Relaxed surfaces of MgInPSe (R3m)

Miller indices refer to the conventional cell with roughly a = 4.2 Å, c = 20.6 Å. A slab's termination, or an adsorbate's site, needn't be the most stable one. Unless it was free, the lattice is the bulk crystal's, which may come from another functional.

A (01-18) slab (7 In, 7 Mg, 7 P and 7 Se atoms), relaxed in r2SCAN+rVV10 with the first 12 atoms held:
28
Lattice="4.1757 0 0 0 11.8419 0 0 0 27.0357" pbc="T T F"
In 0 0.018 11.368
Se 2.088 4.514 11.445
P 2.088 10.423 11.428
Mg 0 6.013 11.47
Se 0 1.569 13.544
P 0 7.478 13.527
In 2.088 8.915 13.466
Mg 2.088 3.068 13.569
P 2.088 4.533 15.626
In 0 5.97 15.565
Se 2.088 10.466 15.642
Mg 0 0.123 15.668
P 2.088 4.327 7.067
Se 2.088 10.309 7.058
Mg 0 11.567 7.578
In 0 5.519 7.706
P 0 1.527 9.311
In 2.088 2.943 9.254
Mg 2.088 9.071 9.273
Se 0 7.515 9.36
P 0 1.611 17.693
In 2.088 3.03 17.717
Se 0 7.55 17.72
Mg 2.088 9.085 17.89
Mg 0 5.675 19.407
In 0 11.572 19.392
Se 2.088 4.437 19.973
P 2.088 10.377 20.032

A (11-20) slab (7 In, 7 Mg, 7 P and 7 Se atoms), relaxed in r2SCAN+rVV10:
28
Lattice="7.2326 0 0 2.4109 6.8727 0 0 0 26.8672" pbc="T T F"
P 7.346 2.63 6.935
Se 4.83 5.949 7.023
Mg 0.209 0.21 7.521
In 5.145 3.452 7.663
In 8.351 3.272 9.166
Mg 5.959 6.808 9.161
P 3.528 2.459 9.287
Se 8.382 5.958 9.262
P 7.19 2.501 11.322
Se 4.771 5.931 11.313
In 4.764 3.248 11.379
Mg 9.589 6.841 11.36
P 3.533 2.457 13.434
In 8.362 3.273 13.434
Se 8.376 5.947 13.434
Mg 5.95 6.802 13.434
P 7.19 2.501 15.545
In 4.764 3.248 15.489
Mg 9.589 6.841 15.507
Se 4.771 5.931 15.554
P 3.528 2.459 17.581
Se 8.382 5.958 17.605
In 8.351 3.272 17.701
Mg 5.959 6.808 17.706
In 5.145 3.452 19.204
Mg 0.209 0.21 19.346
Se 4.83 5.949 19.844
P 7.346 2.63 19.932

A (01-15) slab (6 In, 6 Mg, 6 P and 6 Se atoms), relaxed in r2SCAN+rVV10 with the first 10 atoms held:
24
Lattice="4.1757 0 0 2.0879 9.1412 0 0 0 29.5995" pbc="T T F"
P 4.176 8.653 11.554
Mg 2.088 4.37 12.608
Se 4.176 2.906 12.927
In 4.176 7.654 13.884
P 2.088 6.269 14.273
Mg 4.176 1.986 15.327
Se 2.088 0.522 15.646
In 2.088 5.269 16.603
P 4.176 3.885 16.992
Mg 4.176 8.743 18.046
Se 4.176 7.489 7.325
Mg 2.088 8.809 7.596
In 2.088 3.253 8.652
P 4.176 1.869 8.802
Mg 4.176 6.823 9.79
Se 2.088 5.352 10.214
In 4.176 0.897 11.24
Se 2.088 7.263 18.364
In 4.176 3.056 19.444
P 2.088 1.605 19.564
Mg 2.088 6.274 20.869
Se 4.176 4.861 21.257
In 2.088 0.204 21.656
P 2.088 8.307 22.447

A (11-23) slab (14 In, 14 Mg, 14 P and 14 Se atoms), relaxed in r2SCAN+rVV10 with the first 22 atoms held:
56
Lattice="7.2833 0 0 2.3941 14.2656 0 0 0 28.324" pbc="T T F"
In 2.323 2.055 11.394
In 3.52 9.188 11.394
Se 4.844 1.632 12.17
Se 6.041 8.764 12.17
Mg 6.084 3.868 12.429
Mg 7.281 11.001 12.429
P 1.183 3.468 13.163
P 2.38 10.601 13.163
In 2.323 5.722 13.391
In 3.52 12.854 13.391
Se 4.844 5.298 14.168
Se 6.041 12.431 14.168
Mg 4.887 0.402 14.427
Mg 6.084 7.535 14.427
P 7.27 0.002 15.161
P 8.467 7.135 15.161
In 1.126 2.256 15.389
In 2.323 9.388 15.389
Se 3.647 1.832 16.166
Se 4.844 8.965 16.166
Mg 4.887 4.069 16.425
Mg 6.084 11.202 16.425
P 4.766 13.67 6.936
In 3.491 1.308 7.892
Se 6.099 1.267 8.025
Se 7.156 8.32 8.032
In 4.533 8.149 8.256
Mg 7.272 3.306 8.792
Mg 8.282 10.464 8.751
P 2.465 3.336 9.105
P 3.491 10.318 9.089
In 4.615 12.686 9.17
In 3.576 5.63 9.358
Se 6.09 5.07 10.18
Se 7.169 12.203 10.181
Mg 6.105 0.161 10.349
Mg 7.318 7.327 10.398
P 3.592 14.038 11.141
P 2.381 6.932 11.203
P 8.402 10.638 17.133
In 2.166 12.86 17.202
P 7.253 3.456 17.409
In 1.253 6.755 17.615
Se 4.672 12.627 18.041
Se 3.713 5.632 18.168
Mg 3.475 0.552 18.427
Mg 5.114 7.957 18.656
Mg 2.056 3.877 18.837
In 7.211 1.461 19.095
P 8.028 13.742 19.17
P 7.456 7.613 19.627
In 8.711 9.919 19.575
Mg 5.464 11.361 20.112
Se 2.226 1.84 20.275
Se 3.904 9.395 20.391
P 7.833 12.153 20.702
